Relaxed surfaces of Mn2Si2GaAl (P4mm)

Miller indices refer to the conventional cell with roughly a = 3.0 Å, c = 7.9 Å. A slab's termination, or an adsorbate's site, needn't be the most stable one. Unless it was free, the lattice is the bulk crystal's, which may come from another functional.

A (001) slab (2 Al, 2 Ga, 4 Mn and 4 Si atoms), relaxed in r2SCAN with the first 4 atoms held:
12
Lattice="3.0107 0 0 0 3.0107 0 0 0 28.5621" pbc="T T F"
Mn 1.505 1.505 12.086
Ga 0 0 13.514
Al 1.505 1.505 15.048
Mn 0 0 16.442
Al 1.505 1.505 7.157
Mn 0 0 8.534
Si 1.505 1.505 9.651
Si 0 0 10.991
Si 1.505 1.505 17.55
Si 0 0 18.899
Mn 1.505 1.505 19.966
Ga 0 0 21.451

A (110) slab (5 Al, 5 Ga, 10 Mn and 10 Si atoms), relaxed in r2SCAN:
30
Lattice="4.2578 0 0 0 7.9084 0 0 0 22.7956" pbc="T T F"
Ga 0 5.007 6.938
Al 2.129 6.473 7.123
Mn 0 0.011 7.205
Si 2.129 1.128 7.158
Si 0 2.456 7.17
Mn 2.129 3.574 7.227
Al 0 6.501 9.235
Mn 2.129 0 9.283
Si 0 1.101 9.275
Si 2.129 2.45 9.278
Mn 0 3.54 9.282
Ga 2.129 4.97 9.284
Si 2.129 1.102 11.398
Si 0 2.451 11.398
Mn 2.129 3.551 11.398
Ga 0 4.986 11.398
Al 2.129 6.513 11.398
Mn 0 7.891 11.398
Mn 2.129 0 13.512
Si 0 1.101 13.52
Si 2.129 2.45 13.517
Mn 0 3.54 13.513
Ga 2.129 4.97 13.512
Al 0 6.501 13.561
Mn 0 0.011 15.59
Si 2.129 1.128 15.637
Si 0 2.456 15.625
Mn 2.129 3.574 15.568
Al 2.129 6.473 15.672
Ga 0 5.007 15.857

A (102) slab (5 Al, 5 Ga, 10 Mn and 10 Si atoms), relaxed in r2SCAN with the first 10 atoms held:
30
Lattice="3.0107 0 0 0 9.9398 0 0 0 25.8765" pbc="T T F"
Mn 1.505 0.089 11.015
Si 0 8.246 11.55
Si 1.505 6.261 11.931
Mn 0 4.466 12.456
Al 1.505 2.446 12.81
Ga 0 0.313 13.078
Mn 1.505 8.204 13.41
Si 0 6.422 13.946
Si 1.505 4.437 14.326
Mn 0 2.643 14.852
Si 1.505 9.885 7.218
Mn 0 8.143 7.737
Ga 0 3.71 8.032
Al 1.505 6.085 8.013
Mn 1.505 1.872 8.664
Si 0 0.141 9.152
Si 1.505 8.093 9.542
Mn 0 6.31 10.076
Al 1.505 4.284 10.332
Ga 0 2.15 10.687
Al 1.505 0.605 15.207
Ga 0 8.411 15.547
Mn 1.505 6.356 15.809
Si 0 4.585 16.331
Si 1.505 2.58 16.72
Mn 0 0.856 17.205
Al 1.505 8.917 17.776
Ga 0 6.566 17.956
Mn 1.505 4.522 18.141
Si 0 2.778 18.642

A (103) slab (6 Al, 6 Ga, 12 Mn and 12 Si atoms), relaxed in r2SCAN with the first 18 atoms held:
36
Lattice="3.0107 0 0 0 12.0051 0 0 0 26.2031" pbc="T T F"
Ga 0 1.014 11.044
Mn 1.505 10.946 10.961
Si 1.505 7.072 11.107
Si 0 9.093 11.13
Al 1.505 3.158 11.207
Mn 0 5.208 11.264
Mn 1.505 8.681 12.944
Ga 0 10.754 13.027
Si 1.505 4.806 13.09
Si 0 6.828 13.113
Al 1.505 0.892 13.19
Mn 0 2.943 13.247
Mn 1.505 6.416 14.928
Ga 0 8.489 15.01
Si 1.505 2.541 15.073
Si 0 4.563 15.096
Mn 0 0.678 15.23
Al 1.505 10.632 15.173
Si 1.505 11.532 7.223
Al 1.505 7.709 7.278
Mn 0 9.716 7.387
Ga 0 3.104 8.832
Mn 1.505 1.149 9.02
Si 1.505 9.351 9.15
Si 0 11.371 9.143
Al 1.505 5.388 9.194
Mn 0 7.482 9.313
Mn 1.505 4.12 16.874
Si 0 2.264 17.043
Si 1.505 0.238 17.055
Ga 0 6.226 17.095
Mn 0 10.473 17.174
Al 1.505 8.491 17.305
Mn 1.505 1.905 18.809
Si 0 0.096 18.97
Ga 0 3.887 18.962
